Relaxed crystal structures

Ba4IrO6 (R-3c), relaxed in r2SCAN:
{"group": "R-3c", "cell": {"a": 10.256, "c": 12.624}, "sites": [["Ba", "6a", 0, 0, 0.25], ["Ba", "18e", 0.3673, 0, 0.25], ["Ir", "6b", 0, 0, 0], ["O", "36f", 0.1764, 0.0219, 0.0935]]}

Ba3IrO6 (P21/c), relaxed in r2SCAN:
{"group": "P2_1/n", "cell": {"a": 6.206, "b": 6.2, "c": 8.753, "beta": 88.32}, "sites": [["Ir", "2a", 0, 0, 0], ["Ba", "2d", 0, 0, 0.5], ["Ba", "4e", 0.5119, 0.966, 0.2528], ["O", "4e", 0.0852, 0.0248, 0.2105], ["O", "4e", 0.7569, 0.1871, 0.0449], ["O", "4e", 0.178, 0.2488, 0.948]]}

Ba7Ir2O12 (R32), relaxed in r2SCAN:
{"group": "R32", "cell": {"a": 10.083, "c": 12.651}, "sites": [["Ba", "3a", 0, 0, 0], ["Ba", "9d", 0.3652, 0, 0], ["Ba", "9e", 0.6606, 0, 0.5], ["Ir", "6c", 0, 0, 0.2485], ["O", "18f", 0.1755, 0.02, 0.8435], ["O", "18f", 0.8273, 0.9803, 0.6659]]}

Ba6IrO8 (Fm-3m), relaxed in r2SCAN:
{"group": "Fm-3m", "cell": {"a": 10.686}, "sites": [["Ir", "4a", 0, 0, 0], ["Ba", "24d", 0, 0.25, 0.25], ["O", "8c", 0.25, 0.25, 0.25], ["O", "24e", 0.1984, 0, 0]]}

BaO (P63/mmc), relaxed in HSE06:
{"group": "P6_3/mmc", "cell": {"a": 3.783, "c": 6.595}, "sites": [["O", "2a", 0, 0, 0], ["Ba", "2c", "1/3", "2/3", 0.25]]}

BaO (P63/mmc), relaxed in r2SCAN:
{"group": "P6_3/mmc", "cell": {"a": 3.848, "c": 13.064}, "sites": [["Ba", "2a", 0, 0, 0], ["Ba", "2d", "1/3", "2/3", 0.75], ["O", "4f", "1/3", "2/3", 0.1238]]}

BaO (P4/nmm), relaxed in r2SCAN:
{"group": "P4/nmm", "origin": 2, "cell": {"a": 4.673, "c": 3.755}, "sites": [["O", "2a", 0.75, 0.25, 0], ["Ba", "2c", 0.25, 0.25, 0.2934]]}
